Relaxed structures from a DFT study of In on W's site in free-standing monolayer 2H-WSe2

They can include metastable forms and reference structures, such as a clean host or a free molecule. Learned potentials proposed many of the starting structures, and made any amorphous part.

A slab (InSe72W35, charge +2, net moment 1 μB), relaxed in r2SCAN+rVV10:
108
Lattice="19.7951 0 0 -9.8975 17.143 0 0 0 19" pbc="T T F"
Se 6.597 1.908 7.832
Se 9.895 1.907 7.823
Se 13.193 1.908 7.831
Se -0.002 2.132 7.823
Se 4.952 4.761 7.831
Se 8.247 4.759 7.835
Se 11.543 4.759 7.835
Se 14.838 4.761 7.831
Se -1.672 4.869 7.796
Se 1.668 4.869 7.796
Se -3.313 7.64 7.833
Se 3.308 7.64 7.833
Se 6.601 7.612 7.826
Se 9.895 7.609 7.83
Se 13.189 7.612 7.826
Se -0.002 7.657 7.834
Se -4.941 10.459 7.827
Se -1.648 10.483 7.826
Se 1.644 10.483 7.826
Se 4.936 10.459 7.827
Se 8.243 10.455 7.831
Se 11.548 10.455 7.831
Se -6.547 13.272 7.812
Se -3.28 13.317 7.834
Se -0.002 13.329 7.824
Se 3.276 13.317 7.834
Se 6.543 13.271 7.812
Se 9.896 13.313 7.844
Se -8.09 16.09 7.812
Se 8.086 16.09 7.812
Se -4.869 16.158 7.8
Se -1.636 16.19 7.834
Se 1.631 16.19 7.834
Se 4.864 16.158 7.801
Se 3.263 1.888 7.863
Se 16.528 1.889 7.863
W 6.609 -0.001 9.5
W 9.895 0.015 9.5
W 13.182 -0.001 9.5
W 8.252 2.849 9.5
W 11.539 2.849 9.5
W 4.948 2.859 9.5
W 14.843 2.859 9.5
W -1.682 3.046 9.5
W 1.678 3.046 9.5
W -3.312 5.735 9.5
W 3.307 5.735 9.5
W 6.593 5.716 9.5
W 9.895 5.712 9.5
W 13.198 5.716 9.5
W -0.002 5.752 9.5
W -1.658 8.593 9.5
W 1.653 8.593 9.5
W 4.96 8.568 9.5
W 8.244 8.556 9.5
W 11.546 8.556 9.5
W 14.831 8.568 9.5
W -3.294 11.414 9.5
W -0.002 11.432 9.5
W 3.29 11.415 9.5
W 6.578 11.398 9.5
W 9.895 11.4 9.499
W 13.212 11.398 9.5
W -8.171 14.168 9.499
W 8.166 14.168 9.498
W -4.927 14.272 9.5
W -1.636 14.279 9.5
W 1.632 14.279 9.5
W 4.923 14.272 9.5
W -6.454 17.075 9.5
W 6.45 17.075 9.499
In 9.895 17.139 9.492
Se 3.263 1.888 11.137
Se 16.528 1.888 11.136
Se 6.597 1.908 11.168
Se 9.895 1.907 11.177
Se 13.193 1.908 11.168
Se -0.002 2.129 11.173
Se 4.952 4.761 11.169
Se 8.247 4.759 11.165
Se 11.543 4.759 11.165
Se 14.838 4.761 11.169
Se -1.672 4.869 11.203
Se 1.667 4.869 11.204
Se -3.313 7.639 11.167
Se 3.308 7.64 11.168
Se 6.601 7.612 11.174
Se 9.895 7.609 11.17
Se 13.189 7.612 11.174
Se -0.002 7.657 11.166
Se -4.941 10.459 11.173
Se -1.648 10.483 11.174
Se 1.644 10.483 11.174
Se 4.937 10.459 11.173
Se 8.243 10.456 11.169
Se 11.547 10.456 11.169
Se -6.548 13.273 11.187
Se -3.28 13.318 11.165
Se -0.002 13.329 11.176
Se 3.276 13.318 11.166
Se 6.544 13.273 11.186
Se 9.895 13.314 11.153
Se -8.094 16.093 11.182
Se 8.09 16.093 11.182
Se -4.869 16.158 11.199
Se -1.636 16.19 11.166
Se 1.632 16.19 11.166
Se 4.866 16.159 11.198

A slab (InSe72W35, charge +2, net moment 3 μB), relaxed in r2SCAN+rVV10:
108
Lattice="19.7951 0 0 -9.8975 17.143 0 0 0 19" pbc="T T F"
Se 6.607 1.913 7.829
Se 9.901 1.912 7.829
Se 13.202 1.908 7.831
Se 0.008 2.11 7.817
Se 4.96 4.775 7.834
Se 8.253 4.763 7.83
Se 11.548 4.765 7.837
Se 14.851 4.761 7.831
Se -1.661 4.861 7.79
Se 1.671 4.853 7.812
Se -3.308 7.64 7.836
Se 3.308 7.643 7.823
Se 6.602 7.621 7.832
Se 9.903 7.619 7.831
Se 13.195 7.617 7.829
Se 0.005 7.656 7.834
Se -4.938 10.471 7.829
Se -1.649 10.485 7.826
Se 1.641 10.485 7.83
Se 4.936 10.461 7.824
Se 8.245 10.465 7.834
Se 11.548 10.47 7.828
Se -6.553 13.289 7.815
Se -3.283 13.329 7.829
Se -0.004 13.335 7.826
Se 3.272 13.317 7.834
Se 6.533 13.275 7.81
Se -8.112 16.116 7.8
Se 8.076 16.084 7.817
Se -4.885 16.178 7.818
Se -1.637 16.19 7.828
Se 1.63 16.194 7.835
Se 4.861 16.156 7.791
Se 3.303 1.911 7.851
Se 16.541 1.882 7.872
Se 9.897 13.332 7.852
In -0.002 0.001 9.501
W 6.63 0.006 9.5
W 9.89 0.012 9.5
W 4.965 2.869 9.5
W 8.254 2.86 9.5
W 11.552 2.854 9.5
W 14.847 2.861 9.5
W -1.652 3.044 9.5
W 1.706 3.003 9.5
W -3.297 5.731 9.5
W 6.61 5.721 9.5
W 9.894 5.718 9.5
W 13.207 5.716 9.5
W -0.009 5.755 9.5
W 3.313 5.758 9.5
W -1.65 8.593 9.5
W 1.662 8.59 9.5
W 4.947 8.574 9.5
W 8.252 8.563 9.5
W 11.551 8.571 9.5
W 14.835 8.577 9.5
W -6.584 11.405 9.5
W -3.29 11.43 9.5
W -0.008 11.436 9.5
W 3.293 11.414 9.5
W 6.571 11.403 9.5
W 9.899 11.412 9.5
W -8.166 14.204 9.501
W 8.151 14.167 9.5
W -4.925 14.274 9.5
W -1.642 14.284 9.5
W 1.633 14.284 9.5
W 4.914 14.278 9.5
W -6.486 17.12 9.501
W 3.289 17.138 9.5
W 6.439 17.059 9.5
Se 3.303 1.911 11.15
Se 16.541 1.882 11.128
Se 9.897 13.332 11.149
Se 6.607 1.913 11.172
Se 9.902 1.912 11.172
Se 13.203 1.908 11.168
Se 0.008 2.111 11.183
Se 4.96 4.775 11.167
Se 8.253 4.763 11.171
Se 11.548 4.765 11.163
Se 14.851 4.761 11.169
Se -1.661 4.861 11.21
Se 1.671 4.853 11.189
Se -3.308 7.64 11.165
Se 3.308 7.643 11.178
Se 6.602 7.621 11.169
Se 9.903 7.618 11.17
Se 13.195 7.617 11.172
Se 0.005 7.656 11.167
Se -4.938 10.471 11.172
Se -1.649 10.485 11.175
Se 1.641 10.485 11.171
Se 4.936 10.462 11.177
Se 8.245 10.465 11.167
Se 11.548 10.47 11.172
Se -6.553 13.289 11.186
Se -3.283 13.329 11.171
Se -0.004 13.335 11.174
Se 3.272 13.317 11.166
Se 6.533 13.275 11.191
Se -8.112 16.115 11.202
Se 8.075 16.084 11.185
Se -4.885 16.178 11.183
Se -1.636 16.19 11.172
Se 1.63 16.194 11.165
Se 4.861 16.156 11.209

A slab (InSe72W35, net moment 3 μB), relaxed in r2SCAN+rVV10:
108
Lattice="19.7951 0 0 -9.8975 17.143 0 0 0 19" pbc="T T F"
Se 6.606 1.91 7.834
Se 9.898 1.911 7.831
Se 13.19 1.91 7.834
Se 0 2.089 7.813
Se -1.666 4.846 7.808
Se 1.667 4.845 7.809
Se 4.955 4.77 7.834
Se 8.25 4.766 7.835
Se 11.546 4.766 7.835
Se 14.841 4.77 7.834
Se -3.306 7.641 7.83
Se 3.306 7.641 7.83
Se 6.602 7.621 7.832
Se 9.898 7.62 7.835
Se 13.194 7.621 7.831
Se 0 7.65 7.834
Se -4.936 10.465 7.83
Se -1.644 10.483 7.828
Se 1.645 10.483 7.828
Se 4.936 10.465 7.831
Se 8.246 10.472 7.835
Se 11.549 10.473 7.835
Se -6.537 13.282 7.81
Se -3.275 13.323 7.835
Se 0 13.331 7.828
Se 3.275 13.323 7.835
Se 6.537 13.281 7.811
Se -8.09 16.102 7.814
Se 8.091 16.104 7.814
Se -4.871 16.168 7.809
Se -1.63 16.19 7.83
Se 1.631 16.19 7.831
Se 4.87 16.168 7.81
Se 3.291 1.903 7.86
Se 16.505 1.902 7.861
Se 9.897 13.346 7.861
In 0.002 0.003 9.5
W 9.897 0.007 9.5
W 4.96 2.867 9.5
W 8.253 2.86 9.5
W 11.543 2.86 9.5
W 14.835 2.867 9.5
W -1.682 3.003 9.5
W 1.683 3.001 9.5
W -3.307 5.748 9.499
W 3.308 5.747 9.499
W 6.601 5.722 9.5
W 9.898 5.718 9.5
W 13.195 5.722 9.499
W 0 5.751 9.499
W -1.654 8.591 9.499
W 1.654 8.59 9.499
W 4.952 8.573 9.5
W 8.246 8.571 9.5
W 11.55 8.571 9.5
W 14.843 8.573 9.499
W -6.576 11.41 9.5
W -3.288 11.42 9.499
W 0 11.432 9.499
W 3.288 11.42 9.5
W 6.577 11.409 9.501
W 9.897 11.419 9.501
W -8.141 14.188 9.501
W 8.142 14.19 9.502
W -4.92 14.272 9.5
W -1.634 14.285 9.499
W 1.634 14.285 9.5
W 4.919 14.272 9.501
W -6.458 17.104 9.501
W -3.269 17.138 9.5
W 3.269 17.139 9.5
W 6.458 17.103 9.501
Se 3.292 1.904 11.141
Se 16.505 1.903 11.14
Se 9.897 13.346 11.142
Se 6.606 1.91 11.165
Se 9.898 1.911 11.168
Se 13.189 1.91 11.166
Se -0.001 2.09 11.188
Se -1.666 4.847 11.19
Se 1.667 4.846 11.19
Se 4.954 4.771 11.165
Se 8.25 4.766 11.164
Se 11.546 4.766 11.164
Se 14.841 4.771 11.165
Se -3.305 7.641 11.168
Se 3.305 7.641 11.169
Se 6.601 7.62 11.168
Se 9.898 7.62 11.165
Se 13.194 7.621 11.168
Se 0 7.65 11.164
Se -4.935 10.465 11.169
Se -1.644 10.482 11.17
Se 1.644 10.482 11.171
Se 4.936 10.464 11.17
Se 8.246 10.471 11.167
Se 11.55 10.472 11.166
Se -6.536 13.282 11.192
Se -3.275 13.322 11.164
Se 0 13.331 11.171
Se 3.275 13.322 11.165
Se 6.537 13.281 11.191
Se -8.09 16.103 11.188
Se 8.092 16.104 11.188
Se -4.87 16.168 11.191
Se -1.63 16.19 11.169
Se 1.63 16.19 11.169
Se 4.87 16.168 11.192

A slab (InSe72W35, net moment 1 μB), relaxed in r2SCAN+rVV10:
108
Lattice="19.7951 0 0 -9.8975 17.143 0 0 0 19" pbc="T T F"
Se 6.607 1.907 7.834
Se 9.899 1.908 7.831
Se 13.19 1.906 7.834
Se 0.002 2.083 7.814
Se -1.665 4.839 7.81
Se 1.668 4.841 7.809
Se 4.956 4.767 7.833
Se 8.251 4.763 7.834
Se 11.546 4.763 7.834
Se 14.841 4.767 7.834
Se -3.304 7.636 7.829
Se 0.001 7.646 7.834
Se 3.307 7.637 7.829
Se 6.603 7.617 7.831
Se 9.899 7.617 7.835
Se 13.195 7.617 7.831
Se -4.935 10.461 7.83
Se -1.643 10.478 7.828
Se 1.646 10.479 7.828
Se 4.937 10.461 7.83
Se 8.247 10.468 7.834
Se 11.55 10.469 7.835
Se -6.535 13.278 7.81
Se -3.273 13.319 7.834
Se 0.002 13.327 7.828
Se 3.277 13.319 7.835
Se 6.538 13.278 7.811
Se -8.084 16.096 7.811
Se 8.094 16.1 7.815
Se -4.869 16.164 7.81
Se -1.629 16.186 7.83
Se 1.633 16.186 7.83
Se 4.874 16.165 7.812
Se 3.293 1.899 7.859
Se 16.503 1.901 7.858
Se 9.899 13.343 7.86
W 9.899 0.004 9.499
W 4.961 2.863 9.499
W 8.254 2.857 9.499
W 11.543 2.857 9.499
W 14.836 2.863 9.5
W -1.686 2.994 9.5
W 1.684 2.997 9.5
W -3.307 5.744 9.499
W 0.002 5.748 9.499
W 3.31 5.744 9.499
W 6.602 5.718 9.499
W 9.899 5.714 9.499
W 13.195 5.718 9.499
W -1.652 8.586 9.499
W 1.655 8.586 9.499
W 4.953 8.569 9.499
W 8.247 8.567 9.5
W 11.551 8.567 9.499
W 14.844 8.569 9.499
W -6.575 11.405 9.5
W -3.286 11.416 9.499
W 0.001 11.428 9.499
W 3.289 11.417 9.5
W 6.578 11.405 9.5
W 9.898 11.416 9.501
W -8.141 14.184 9.501
W 8.143 14.187 9.501
W -4.917 14.268 9.5
W -1.632 14.281 9.499
W 1.636 14.281 9.5
W 4.921 14.267 9.501
In -9.889 17.139 9.5
W -6.457 17.102 9.5
W -3.267 17.135 9.499
W 3.27 17.136 9.5
W 6.462 17.107 9.501
Se 3.293 1.899 11.141
Se 16.502 1.902 11.143
Se 9.899 13.342 11.142
Se 6.607 1.907 11.165
Se 9.899 1.908 11.168
Se 13.189 1.907 11.166
Se 0.001 2.085 11.187
Se -1.665 4.84 11.188
Se 1.668 4.842 11.189
Se 4.956 4.767 11.165
Se 8.251 4.763 11.164
Se 11.546 4.763 11.164
Se 14.841 4.768 11.165
Se -3.304 7.637 11.168
Se 0.001 7.646 11.164
Se 3.306 7.637 11.169
Se 6.602 7.617 11.167
Se 9.899 7.616 11.164
Se 13.195 7.617 11.168
Se -4.934 10.46 11.169
Se -1.643 10.478 11.17
Se 1.646 10.478 11.17
Se 4.937 10.461 11.169
Se 8.247 10.468 11.166
Se 11.55 10.468 11.165
Se -6.535 13.278 11.19
Se -3.273 13.318 11.164
Se 0.002 13.327 11.17
Se 3.276 13.319 11.165
Se 6.538 13.277 11.191
Se -8.083 16.096 11.19
Se 8.095 16.101 11.187
Se -4.868 16.164 11.19
Se -1.628 16.186 11.169
Se 1.632 16.186 11.169
Se 4.873 16.165 11.189

A slab (InSe72W35, charge +1, net moment 2 μB), relaxed in r2SCAN+rVV10:
108
Lattice="19.7951 0 0 -9.8975 17.143 0 0 0 19" pbc="T T F"
Se 6.592 1.905 7.833
Se 9.892 1.907 7.828
Se 13.183 1.908 7.834
Se -0.011 2.108 7.818
Se 4.946 4.756 7.833
Se 8.243 4.758 7.837
Se 11.539 4.761 7.833
Se 14.833 4.771 7.832
Se -1.676 4.85 7.809
Se 1.661 4.859 7.799
Se -3.31 7.64 7.828
Se 3.306 7.636 7.835
Se 6.598 7.612 7.828
Se 9.893 7.612 7.833
Se 13.189 7.614 7.831
Se -0.003 7.652 7.834
Se -4.935 10.456 7.828
Se -1.643 10.479 7.829
Se 1.648 10.482 7.827
Se 4.939 10.463 7.83
Se 8.245 10.461 7.834
Se 11.549 10.46 7.832
Se -6.534 13.265 7.809
Se -3.272 13.313 7.834
Se 0.004 13.328 7.827
Se 3.282 13.323 7.836
Se 6.549 13.284 7.813
Se -8.076 16.078 7.818
Se 8.108 16.11 7.808
Se -4.858 16.15 7.798
Se -1.631 16.187 7.835
Se 1.634 16.188 7.83
Se 4.882 16.172 7.813
Se 3.253 1.877 7.872
Se 16.489 1.908 7.852
Se 9.897 13.325 7.852
W 9.9 0.008 9.5
W 8.244 2.847 9.5
W 4.943 2.854 9.5
W 11.533 2.857 9.5
W 14.828 2.869 9.5
W -1.708 3.004 9.5
W 1.651 3.034 9.5
W -3.316 5.749 9.5
W 3.302 5.73 9.5
W 6.589 5.715 9.5
W 9.894 5.711 9.5
W 13.188 5.716 9.5
W -0.001 5.751 9.5
W -1.658 8.587 9.5
W 1.651 8.591 9.5
W 4.958 8.569 9.5
W 8.241 8.559 9.5
W 11.545 8.562 9.5
W 14.84 8.567 9.5
W -6.576 11.395 9.5
W -3.289 11.412 9.5
W 0.003 11.43 9.5
W 3.291 11.418 9.5
W 6.582 11.407 9.5
W 9.899 11.406 9.5
W -8.149 14.16 9.5
W 8.165 14.188 9.5
W -4.917 14.266 9.5
W -1.632 14.276 9.5
W 1.637 14.283 9.5
W 4.93 14.274 9.5
In -9.897 17.14 9.497
W -6.443 17.055 9.5
W -3.283 17.136 9.5
W 3.273 17.138 9.5
W 6.472 17.119 9.5
Se 3.253 1.877 11.128
Se 16.489 1.908 11.148
Se 9.897 13.325 11.148
Se 6.592 1.905 11.167
Se 9.892 1.907 11.172
Se 13.183 1.909 11.166
Se -0.011 2.107 11.179
Se 4.946 4.756 11.167
Se 8.243 4.758 11.163
Se 11.539 4.761 11.167
Se 14.833 4.771 11.168
Se -1.676 4.85 11.19
Se 1.661 4.859 11.201
Se -3.31 7.64 11.172
Se 3.306 7.636 11.165
Se 6.598 7.612 11.172
Se 9.893 7.612 11.167
Se 13.189 7.614 11.169
Se -0.003 7.652 11.166
Se -4.935 10.456 11.172
Se -1.643 10.479 11.172
Se 1.647 10.482 11.174
Se 4.939 10.463 11.17
Se 8.245 10.461 11.167
Se 11.549 10.46 11.168
Se -6.534 13.265 11.191
Se -3.272 13.313 11.166
Se 0.004 13.328 11.174
Se 3.282 13.323 11.165
Se 6.549 13.284 11.187
Se -8.077 16.079 11.181
Se 8.11 16.111 11.191
Se -4.858 16.15 11.202
Se -1.631 16.187 11.165
Se 1.634 16.188 11.17
Se 4.882 16.172 11.187

A slab (InSe72W35, charge +1), relaxed in r2SCAN+rVV10:
108
Lattice="19.7951 0 0 -9.8975 17.143 0 0 0 19" pbc="T T F"
Se 6.596 1.905 7.833
Se 9.896 1.906 7.829
Se 13.183 1.906 7.83
Se 16.493 1.909 7.842
Se 0.012 2.12 7.811
Se -1.668 4.834 7.82
Se 4.95 4.756 7.833
Se 8.246 4.759 7.836
Se 11.542 4.761 7.833
Se 14.835 4.762 7.835
Se 1.669 4.87 7.793
Se -3.31 7.632 7.83
Se 3.308 7.639 7.834
Se 6.6 7.613 7.829
Se 9.896 7.612 7.833
Se 13.19 7.613 7.828
Se -0.004 7.651 7.833
Se -4.941 10.457 7.83
Se -1.646 10.476 7.828
Se 1.647 10.48 7.828
Se 4.938 10.464 7.829
Se 8.244 10.46 7.829
Se 11.544 10.463 7.835
Se -6.543 13.278 7.82
Se -3.271 13.31 7.833
Se 0.004 13.326 7.828
Se 3.279 13.32 7.83
Se 6.552 13.28 7.823
Se 9.902 13.326 7.842
Se -8.054 16.09 7.811
Se -4.843 16.15 7.793
Se 8.111 16.11 7.825
Se -1.626 16.185 7.834
Se 1.636 16.185 7.829
Se 4.881 16.174 7.824
Se 3.25 1.873 7.881
In 0.019 0.009 9.5
W 9.903 0.005 9.5
W 13.165 -0.001 9.5
W 8.247 2.85 9.5
W 4.949 2.855 9.5
W 11.54 2.856 9.5
W 14.83 2.854 9.5
W -1.717 2.972 9.5
W 1.646 3.053 9.5
W -3.312 5.739 9.5
W 3.307 5.735 9.5
W 6.593 5.714 9.5
W 9.895 5.71 9.5
W 13.191 5.717 9.5
W 0.01 5.752 9.5
W -1.658 8.584 9.5
W 1.651 8.589 9.5
W 4.958 8.571 9.5
W 8.245 8.562 9.5
W 11.549 8.562 9.5
W 14.837 8.564 9.5
W -6.582 11.402 9.5
W -3.29 11.411 9.5
W 0 11.427 9.5
W 3.291 11.421 9.5
W 6.584 11.399 9.5
W 9.889 11.413 9.5
W -8.179 14.167 9.5
W 8.181 14.205 9.5
W -4.909 14.272 9.5
W -1.632 14.275 9.5
W 1.64 14.279 9.5
W 4.918 14.266 9.5
W -6.428 17.039 9.5
W -3.275 17.136 9.5
W 6.496 17.123 9.5
Se 3.25 1.874 11.118
Se 6.596 1.905 11.167
Se 9.896 1.906 11.171
Se 13.183 1.906 11.171
Se 16.493 1.909 11.159
Se 0.012 2.12 11.189
Se -1.668 4.834 11.18
Se 4.95 4.756 11.167
Se 8.246 4.759 11.164
Se 11.542 4.761 11.167
Se 14.835 4.762 11.165
Se 1.669 4.87 11.207
Se -3.31 7.632 11.17
Se 3.309 7.639 11.166
Se 6.6 7.613 11.171
Se 9.896 7.612 11.166
Se 13.19 7.613 11.172
Se -0.004 7.651 11.167
Se -4.941 10.457 11.17
Se -1.646 10.476 11.172
Se 1.647 10.48 11.172
Se 4.938 10.464 11.171
Se 8.244 10.46 11.17
Se 11.544 10.463 11.165
Se -6.543 13.278 11.18
Se -3.271 13.31 11.167
Se 0.004 13.326 11.172
Se 3.279 13.319 11.17
Se 6.552 13.28 11.177
Se 9.902 13.325 11.158
Se -8.053 16.09 11.189
Se -4.843 16.15 11.207
Se 8.111 16.109 11.175
Se -1.626 16.185 11.166
Se 1.635 16.185 11.171
Se 4.881 16.174 11.177

A slab (InSe72W35, charge +1, net moment 4 μB), relaxed in r2SCAN+rVV10:
108
Lattice="19.7951 0 0 -9.8975 17.143 0 0 0 19" pbc="T T F"
Se 6.606 1.909 7.836
Se 9.897 1.91 7.832
Se 13.191 1.911 7.831
Se 0.001 2.09 7.804
Se -1.665 4.845 7.814
Se 1.668 4.843 7.807
Se 4.951 4.768 7.83
Se 8.249 4.769 7.834
Se 11.549 4.765 7.831
Se 14.842 4.768 7.83
Se -3.302 7.641 7.825
Se -0.002 7.65 7.829
Se 3.303 7.641 7.83
Se 6.603 7.619 7.834
Se 9.896 7.618 7.833
Se 13.195 7.622 7.832
Se -4.939 10.464 7.828
Se -1.645 10.484 7.828
Se 1.647 10.481 7.827
Se 4.935 10.465 7.83
Se 8.245 10.476 7.83
Se 11.551 10.473 7.835
Se -6.537 13.286 7.804
Se -3.275 13.323 7.835
Se -0.002 13.331 7.828
Se 3.273 13.325 7.83
Se 6.539 13.282 7.804
Se -8.09 16.103 7.814
Se 8.093 16.105 7.807
Se -4.875 16.166 7.807
Se -1.631 16.193 7.828
Se 1.632 16.189 7.825
Se 4.872 16.167 7.815
Se 3.291 1.905 7.86
Se 16.507 1.903 7.856
Se 9.897 13.346 7.86
In 0.002 0.006 9.498
W 9.902 0.002 9.499
W 4.96 2.869 9.501
W 8.254 2.866 9.5
W 11.543 2.861 9.499
W 14.839 2.865 9.498
W -1.677 2.993 9.499
W 1.677 3.001 9.5
W 3.31 5.747 9.5
W 6.595 5.715 9.501
W 9.902 5.714 9.5
W 13.196 5.72 9.499
W -3.314 5.753 9.499
W 0.007 5.757 9.499
W -4.946 8.571 9.499
W -1.653 8.59 9.499
W 1.647 8.587 9.499
W 4.952 8.572 9.5
W 8.249 8.578 9.5
W 11.545 8.568 9.499
W -6.573 11.419 9.499
W -3.293 11.419 9.499
W 0.003 11.43 9.499
W 3.287 11.427 9.499
W 6.578 11.411 9.499
W 9.896 11.416 9.5
W -8.14 14.185 9.501
W 8.137 14.192 9.5
W -4.921 14.271 9.5
W -1.634 14.291 9.499
W 1.634 14.286 9.499
W 4.92 14.262 9.499
W -6.457 17.107 9.501
W -3.274 17.132 9.5
W 3.262 17.141 9.498
W 6.469 17.107 9.498
Se 3.291 1.905 11.142
Se 16.506 1.902 11.141
Se 9.896 13.346 11.14
Se 6.607 1.909 11.165
Se 9.898 1.909 11.167
Se 13.191 1.911 11.166
Se -0.001 2.089 11.194
Se -1.666 4.845 11.184
Se 1.667 4.843 11.192
Se 4.95 4.769 11.171
Se 8.25 4.769 11.167
Se 11.55 4.764 11.167
Se 14.842 4.768 11.167
Se -3.302 7.641 11.172
Se 3.303 7.642 11.169
Se 6.603 7.62 11.166
Se 9.896 7.618 11.166
Se 13.195 7.622 11.166
Se -0.002 7.65 11.169
Se -4.938 10.464 11.17
Se -1.645 10.484 11.17
Se 1.646 10.482 11.171
Se 4.935 10.466 11.168
Se 8.245 10.476 11.17
Se 11.551 10.472 11.164
Se -6.536 13.286 11.196
Se -3.274 13.323 11.163
Se -0.001 13.33 11.17
Se 3.274 13.325 11.168
Se 6.538 13.282 11.194
Se -8.092 16.104 11.186
Se 8.093 16.105 11.191
Se -4.874 16.166 11.194
Se -1.63 16.192 11.171
Se 1.633 16.188 11.173
Se 4.873 16.168 11.183

A slab (InSe72W35, charge +1, net moment 2 μB), relaxed in HSE06:
108
Lattice="19.7233 0 0 -9.8616 17.0809 0 0 0 19" pbc="T T F"
Se 6.571 1.898 7.836
Se 9.858 1.9 7.832
Se 13.136 1.902 7.838
Se -0.009 2.11 7.824
Se 4.93 4.741 7.836
Se 8.215 4.742 7.84
Se 11.499 4.745 7.837
Se -1.669 4.836 7.813
Se 1.657 4.846 7.8
Se 14.781 4.755 7.837
Se -3.296 7.614 7.831
Se -0.002 7.626 7.837
Se 3.295 7.611 7.838
Se 6.576 7.586 7.831
Se 9.859 7.584 7.836
Se 13.144 7.587 7.834
Se -4.915 10.419 7.831
Se -1.635 10.442 7.832
Se 1.643 10.444 7.83
Se 4.922 10.426 7.833
Se 8.216 10.423 7.837
Se 11.51 10.422 7.836
Se -6.507 13.217 7.812
Se 6.525 13.235 7.815
Se -3.258 13.265 7.837
Se 0.006 13.281 7.83
Se 3.272 13.275 7.839
Se -8.038 16.017 7.823
Se 8.074 16.048 7.811
Se -4.835 16.091 7.8
Se -1.622 16.129 7.838
Se 1.63 16.13 7.834
Se 4.864 16.113 7.816
Se 3.242 1.871 7.88
Se 16.428 1.902 7.859
Se 9.862 13.275 7.858
W 9.866 0.008 9.5
W 4.932 2.847 9.5
W 8.216 2.838 9.5
W 11.493 2.847 9.501
W 14.773 2.86 9.501
W -1.702 2.999 9.501
W 1.644 3.032 9.501
W -3.302 5.732 9.501
W 0.002 5.734 9.501
W 3.291 5.712 9.5
W 6.567 5.694 9.5
W 9.859 5.691 9.5
W 13.141 5.697 9.5
W 4.941 8.539 9.5
W 8.213 8.528 9.5
W 11.505 8.531 9.5
W 14.788 8.538 9.5
W -1.65 8.557 9.5
W 1.646 8.56 9.5
W -6.548 11.355 9.5
W -3.275 11.372 9.5
W 0.005 11.39 9.5
W 3.281 11.378 9.5
W 6.558 11.366 9.5
W 9.864 11.362 9.5
W -8.114 14.107 9.5
W 8.132 14.134 9.5
W -4.895 14.215 9.5
W -1.624 14.225 9.5
W 1.633 14.232 9.5
W 4.913 14.223 9.501
W -6.412 16.988 9.5
W -3.269 17.074 9.5
W 3.262 17.076 9.501
W 6.446 17.055 9.501
In 9.86 17.078 9.498
Se 3.243 1.871 11.121
Se 16.428 1.902 11.144
Se 9.863 13.275 11.142
Se 6.571 1.898 11.164
Se 9.858 1.9 11.169
Se 13.135 1.902 11.164
Se -0.009 2.11 11.177
Se 4.93 4.741 11.164
Se 8.215 4.742 11.159
Se 11.499 4.745 11.164
Se -1.668 4.837 11.189
Se 1.657 4.847 11.2
Se 14.781 4.756 11.165
Se -3.296 7.615 11.169
Se -0.002 7.627 11.163
Se 3.296 7.611 11.162
Se 6.576 7.586 11.168
Se 9.859 7.585 11.163
Se 13.143 7.588 11.166
Se -4.915 10.419 11.169
Se -1.635 10.443 11.168
Se 1.643 10.444 11.17
Se 4.923 10.426 11.167
Se 8.216 10.423 11.163
Se 11.51 10.422 11.164
Se -6.507 13.217 11.188
Se 6.525 13.235 11.185
Se -3.257 13.265 11.163
Se 0.006 13.28 11.17
Se 3.271 13.275 11.161
Se -8.039 16.018 11.175
Se 8.077 16.048 11.189
Se -4.836 16.091 11.2
Se -1.622 16.128 11.162
Se 1.629 16.129 11.167
Se 4.864 16.112 11.186
